Relaxed surfaces of YIn2Na3S6 (C2/m)

Miller indices refer to the conventional cell with roughly a = 6.7 Å, b = 11.6 Å, c = 7.0 Å, beta = 108.6°. A slab's termination, or an adsorbate's site, needn't be the most stable one. Unless it was free, the lattice is the bulk crystal's, which may come from another functional.

A (131) slab (8 In, 12 Na, 24 S and 4 Y atoms), relaxed in r2SCAN:
48
Lattice="8.9079 0 0 3.8637 10.4532 0 0 0 23.9008" pbc="T T F"
S 7.957 2.826 7.618
S 6.231 6.219 7.608
S 4.632 9.67 7.585
Na 1.872 1.983 7.735
Na 9.085 5.445 7.723
Na 7.386 8.923 7.729
S 3.084 4.706 7.801
Y 7.231 0.263 7.947
S 4.653 1.276 7.871
S 10.27 8.067 7.882
In 5.589 3.779 8.032
In 3.913 7.233 8.024
In 4.61 1.155 10.531
Na 8.256 2.914 10.503
Na 6.583 6.395 10.467
In 10.162 8.112 10.535
Na 4.907 9.868 10.465
S 7.122 0.211 10.574
S 5.51 3.667 10.586
Y 2.941 4.638 10.55
S 3.792 7.251 10.582
S 7.713 9.086 10.567
S 2.124 2.035 10.671
S 9.306 5.621 10.676
S 4.602 1.204 13.23
S 10.193 8.072 13.224
S 8.513 3.028 13.326
S 2.877 4.606 13.334
S 6.799 6.442 13.319
S 5.08 10.025 13.315
Na 7.379 0.326 13.398
In 2.117 2.085 13.37
Na 5.683 3.825 13.436
In 9.336 5.581 13.366
Na 4.008 7.298 13.434
Y 7.649 9.054 13.351
In 6.678 6.46 15.876
In 5.002 9.913 15.869
S 2.073 1.964 16.03
Y 8.404 2.976 15.954
S 9.229 5.626 16.018
S 7.507 8.987 16.099
Na 4.855 1.257 16.165
Na 3.205 4.77 16.172
Na 10.413 8.248 16.178
S 7.678 0.414 16.282
S 5.959 4.022 16.316
S 4.36 7.473 16.293

A (10-1) slab (8 In, 12 Na, 24 S and 4 Y atoms), relaxed in r2SCAN:
48
Lattice="8.0222 0 0 0 11.611 0 0 0 23.9032" pbc="T T F"
S 6.222 0 7.641
S 6.183 3.806 7.586
S 6.183 7.805 7.586
Na 4.011 1.932 7.725
Na 4.004 5.805 7.745
Na 4.011 9.679 7.725
S 1.701 0 7.798
S 1.801 3.777 7.887
Y 7.939 5.805 7.947
S 1.801 7.834 7.887
In 7.88 1.918 8.033
In 7.88 9.693 8.033
Y 1.865 0 10.549
Na 5.852 0 10.503
In 1.881 3.864 10.536
Na 5.849 3.862 10.468
In 1.881 7.747 10.536
Na 5.849 7.749 10.468
S 7.995 1.99 10.585
S 0.022 5.805 10.577
S 3.668 5.805 10.569
S 7.995 9.621 10.585
S 3.732 1.984 10.679
S 3.732 9.627 10.679
S 1.865 3.821 13.225
S 1.865 7.79 13.225
S 1.929 0 13.334
S 5.575 0 13.326
S 5.624 3.816 13.318
S 5.624 7.795 13.318
In 3.716 1.942 13.367
Na 7.77 1.943 13.435
Y 3.732 5.805 13.355
Na 7.767 5.805 13.4
In 3.716 9.669 13.367
Na 7.77 9.668 13.435
In 5.739 3.888 15.87
In 5.739 7.723 15.87
Y 5.68 0 15.956
S 3.796 2.028 16.016
S 3.796 9.583 16.016
S 3.896 5.805 16.106
Na 1.593 0 16.158
Na 1.586 3.874 16.178
Na 1.586 7.737 16.178
S 7.436 1.999 16.317
S 7.397 5.805 16.262
S 7.436 9.612 16.317

A (11-1) slab (6 In, 9 Na, 18 S and 3 Y atoms), relaxed in r2SCAN:
36
Lattice="6.7028 0 0 2.2329 7.7052 0 0 0 30.289" pbc="T T F"
S 6.876 1.565 7.612
Na 6.007 4.165 8.376
In 4.976 0.706 8.806
S 5.309 6.878 8.975
S 3.833 2.879 9.469
Y 1.618 1.359 9.888
Na 2.777 5.315 10.246
S 6.167 0.099 10.992
S 7.193 3.677 11.054
Na 6.148 6.273 11.742
In 4.987 2.488 11.866
S 2.823 1.186 12.533
S 3.868 4.718 12.698
In 1.666 3.385 13.444
Na 2.815 7.273 13.521
S 6.166 2.08 14.174
S 7.33 5.651 14.4
Na 3.907 0.519 15.145
Y 5.023 4.371 15.145
S 2.717 3.091 15.889
S 3.88 6.662 16.115
Na 0.529 1.469 16.768
In 1.678 5.358 16.845
S 6.179 4.025 17.591
S 7.223 7.557 17.756
In 5.059 6.255 18.423
Na 3.899 2.47 18.547
S 2.853 5.066 19.235
S 1.647 0.939 19.297
Na 7.269 3.428 20.043
Y 8.428 7.383 20.401
S 6.213 5.864 20.82
S 4.738 1.865 21.314
In 2.838 0.331 21.483
Na 4.039 4.578 21.913
S 3.17 7.177 22.677

A (110) slab (8 In, 12 Na, 24 S and 4 Y atoms), relaxed in r2SCAN:
48
Lattice="7.0274 0 0 2.1289 13.2354 0 0 0 26.4466" pbc="T T F"
Na 5.717 12.807 7.725
S 6.168 3.707 7.967
S 7.088 10.406 8.063
S 2.105 6.199 8.783
S 3.2 12.754 8.775
In 6.939 1.682 8.999
In 7.942 8.306 9.015
Na 3.682 3.551 9.342
Na 4.645 9.888 9.479
S 4.755 0.844 9.971
Y 7.089 5.067 10.13
S 5.868 7.509 10.188
Y 8.149 11.675 10.24
S 2.231 9.322 10.942
S 1.162 2.681 10.961
Na 3.454 6.779 11.328
Na 2.428 0.164 11.362
S 4.939 4.206 11.859
S 5.983 10.848 11.856
In 5.953 1.899 12.448
In 6.948 8.457 12.439
S 1.068 6.116 12.662
S 2.093 12.768 12.674
Na 2.456 3.592 13.212
Na 3.507 10.162 13.234
S 3.87 0.986 13.773
S 4.895 7.638 13.784
In 6.042 5.297 14.008
In 7.038 11.855 13.999
S 7.008 2.906 14.591
S 8.052 9.549 14.588
Na 1.406 0.354 15.084
Na 2.509 6.976 15.119
S 3.732 4.432 15.505
S 4.801 11.073 15.486
Y 4.841 2.079 16.206
S 7.123 6.245 16.259
Y 5.901 8.688 16.317
S 8.235 12.91 16.476
Na 1.318 3.866 16.967
Na 2.281 10.204 17.104
In 5.048 5.448 17.431
In 6.052 12.072 17.448
S 2.763 1 17.671
S 3.858 7.555 17.664
S 5.902 3.348 18.384
S 6.822 10.047 18.479
Na 0.246 0.947 18.722

A (001) slab (8 In, 12 Na, 24 S and 4 Y atoms), relaxed in r2SCAN with the first 18 atoms held:
48
Lattice="6.7028 0 0 -0.005 11.6066 0 0 0 28.6264" pbc="T T F"
S 2.826 0.906 12.472
S 6.073 2.9 12.472
S 2.825 4.896 12.479
S 6.174 6.709 12.472
S 2.72 8.703 12.472
S 6.174 10.699 12.479
Na 0.558 0.967 14.313
Na 3.91 2.901 14.313
Na 0.555 4.837 14.313
Na 3.907 6.77 14.313
Na 0.556 8.704 14.313
Na 3.904 10.64 14.313
S 1.64 2.842 16.148
S 4.989 8.645 16.148
S 4.993 1.028 16.154
S 5.094 4.837 16.154
S 1.639 6.831 16.154
S 1.74 10.641 16.154
Na 2.804 4.701 8.077
Na 6.141 6.803 8.114
Na 6.1 10.73 8.051
S 0.547 0.936 9.5
S 4.022 2.911 9.512
S 0.569 4.901 9.487
S 3.88 6.718 9.465
S 0.615 8.73 9.456
S 3.865 10.71 9.489
In 5.039 0.959 10.934
In 1.681 10.69 10.947
Y 1.691 2.863 10.986
In 5.01 4.798 10.999
In 1.664 6.776 11.013
Y 5.002 8.744 10.996
In 6.15 2.868 17.644
Y 2.792 4.823 17.612
In 6.165 6.811 17.642
In 2.775 0.923 17.673
In 2.77 8.739 17.653
Y 6.136 10.65 17.659
S 0.587 1.075 19.131
S 0.572 8.679 19.108
S 3.808 10.634 19.124
S 3.949 2.855 19.169
S 0.541 4.882 19.169
S 3.954 6.826 19.155
Na 5.023 4.838 20.52
Na 5.046 0.839 20.568
Na 1.718 6.886 20.551

A (001) slab (8 In, 12 Na, 24 S and 4 Y atoms), relaxed in r2SCAN:
48
Lattice="6.7003 0 0 0 11.611 0 0 0 28.6264" pbc="T T F"
Na 1.156 0 8.083
Na 1.077 3.889 8.11
Na 1.077 7.722 8.11
S 5.647 0 9.493
S 2.222 1.976 9.473
S 5.526 3.8 9.505
S 2.293 5.805 9.474
S 5.526 7.811 9.505
S 2.222 9.635 9.473
Y 3.393 0 10.991
In 6.675 1.927 10.96
In 3.373 3.865 10.986
Y 6.654 5.805 11.005
In 3.373 7.746 10.986
In 6.675 9.684 10.96
S 1.062 0 12.467
S 4.492 1.997 12.49
S 1.169 3.806 12.453
S 4.377 5.805 12.496
S 1.169 7.805 12.453
S 4.492 9.614 12.49
Na 5.612 0 14.314
Na 2.221 1.938 14.301
Na 5.597 3.867 14.325
Na 2.206 5.805 14.312
Na 5.597 7.744 14.325
Na 2.221 9.673 14.301
S 3.441 0 16.13
S 3.325 3.809 16.137
S 3.325 7.802 16.137
S 6.648 1.999 16.173
S 0.056 5.805 16.159
S 6.648 9.612 16.173
Y 1.164 0 17.621
In 4.445 1.94 17.641
Y 4.424 5.805 17.636
In 4.445 9.671 17.641
In 1.142 3.878 17.667
In 1.142 7.733 17.667
S 2.291 2.006 19.122
S 2.171 5.805 19.134
S 2.291 9.605 19.122
S 5.525 0 19.152
S 5.595 3.83 19.154
S 5.595 7.781 19.154
Na 0.04 1.917 20.517
Na 6.661 5.805 20.544
Na 0.04 9.694 20.517

A (131) slab (12 In, 18 Na, 36 S and 6 Y atoms), relaxed in r2SCAN with the first 24 atoms held:
72
Lattice="8.9079 0 0 3.8637 10.4532 0 0 0 29.4678" pbc="T T F"
S 4.615 1.216 13.22
S 10.207 8.073 13.217
Na 7.398 0.343 13.341
In 2.101 2.086 13.343
Na 5.715 3.828 13.342
S 2.903 4.618 13.302
In 9.329 5.57 13.341
Na 4.033 7.313 13.343
Y 7.647 9.055 13.342
S 8.528 3.039 13.382
S 6.816 6.44 13.465
S 5.088 10.036 13.467
S 2.139 2.037 16
S 9.319 5.633 16.003
Na 4.874 1.276 16.127
Y 8.488 3.018 16.126
Na 3.194 4.76 16.125
In 6.806 6.503 16.126
Na 10.42 8.245 16.126
S 7.607 9.034 16.086
In 5.126 9.987 16.125
S 7.657 0.404 16.248
S 4.324 7.455 16.166
S 5.928 4 16.251
S 7.96 2.827 7.614
S 6.244 6.226 7.617
S 4.638 9.674 7.589
Na 1.872 1.977 7.728
Na 9.082 5.451 7.718
Na 7.389 8.924 7.736
S 3.092 4.71 7.789
Y 7.237 0.264 7.94
S 4.654 1.273 7.878
S 10.27 8.071 7.887
In 5.596 3.784 8.018
In 3.922 7.237 8.013
In 4.609 1.154 10.535
Na 8.256 2.914 10.526
Y 2.936 4.636 10.54
Na 6.581 6.39 10.511
In 10.159 8.112 10.538
Na 4.901 9.869 10.512
S 7.125 0.211 10.566
S 5.511 3.671 10.566
S 3.795 7.25 10.566
S 7.699 9.081 10.574
S 2.117 2.028 10.66
S 9.297 5.62 10.665
S 6.838 6.453 18.803
S 5.11 10.045 18.807
In 7.662 0.466 18.933
S 5.147 1.409 18.902
S 8.436 2.992 18.893
In 5.976 3.961 18.93
S 3.432 4.823 18.902
Y 4.291 7.437 18.927
S 10.624 8.402 18.902
Na 7.879 9.159 18.942
Na 2.326 2.204 18.956
Na 9.554 5.683 18.957
Y 5.034 1.356 21.528
In 3.305 4.836 21.455
In 10.539 8.289 21.45
S 7.617 0.347 21.59
S 5.865 4.002 21.581
Na 8.746 3.149 21.731
Na 7.053 6.622 21.75
S 4.135 7.363 21.679
Na 5.355 10.096 21.74
S 2.589 2.399 21.878
S 9.891 5.847 21.851
S 8.175 9.246 21.854

A (10-1) slab (12 In, 18 Na, 36 S and 6 Y atoms), relaxed in r2SCAN with the first 24 atoms held:
72
Lattice="8.0222 0 0 0 11.611 0 0 0 29.4684" pbc="T T F"
S 1.851 3.811 13.215
S 1.851 7.8 13.215
S 1.904 0 13.306
In 3.731 1.936 13.343
Na 7.742 1.936 13.343
Y 3.731 5.805 13.343
Na 7.742 5.805 13.343
In 3.731 9.675 13.343
Na 7.742 9.675 13.343
S 5.558 0 13.38
S 5.611 3.811 13.471
S 5.611 7.8 13.471
S 3.717 1.994 15.998
S 3.717 9.617 15.998
Na 1.586 0 16.125
Y 5.597 0 16.125
Na 1.586 3.869 16.125
In 5.597 3.869 16.125
S 3.77 5.805 16.089
Na 1.586 7.742 16.125
In 5.597 7.742 16.125
S 7.424 5.805 16.162
S 7.477 1.994 16.253
S 7.477 9.617 16.253
S 6.207 0 7.642
S 6.174 3.809 7.591
S 6.174 7.802 7.591
Na 4.012 1.937 7.721
Na 4 5.805 7.749
Na 4.012 9.674 7.721
S 1.687 0 7.786
S 1.798 3.779 7.891
Y 7.93 5.805 7.941
S 1.798 7.832 7.891
In 7.868 1.919 8.019
In 7.868 9.692 8.019
Y 1.869 0 10.542
Na 5.85 0 10.527
In 1.881 3.863 10.54
Na 5.852 3.86 10.516
In 1.881 7.748 10.54
Na 5.852 7.751 10.516
S 7.993 1.987 10.567
S 0.018 5.805 10.57
S 3.68 5.805 10.576
S 7.993 9.624 10.567
S 3.74 1.989 10.668
S 3.74 9.622 10.668
S 5.588 3.817 18.8
S 5.588 7.794 18.8
S 1.288 0 18.898
S 5.648 0 18.893
In 7.448 1.943 18.929
S 1.336 3.818 18.901
Na 3.478 5.805 18.941
Y 7.459 5.805 18.926
S 1.336 7.793 18.901
In 7.448 9.668 18.929
Na 3.476 1.946 18.952
Na 3.476 9.665 18.952
In 1.46 3.887 21.45
In 1.46 7.724 21.45
Y 1.398 0 21.527
S 7.53 2.026 21.577
S 7.53 9.585 21.577
Na 5.328 0 21.719
Na 5.316 3.868 21.748
S 7.641 5.805 21.683
Na 5.316 7.743 21.748
S 3.121 5.805 21.826
S 3.154 1.996 21.877
S 3.154 9.615 21.877
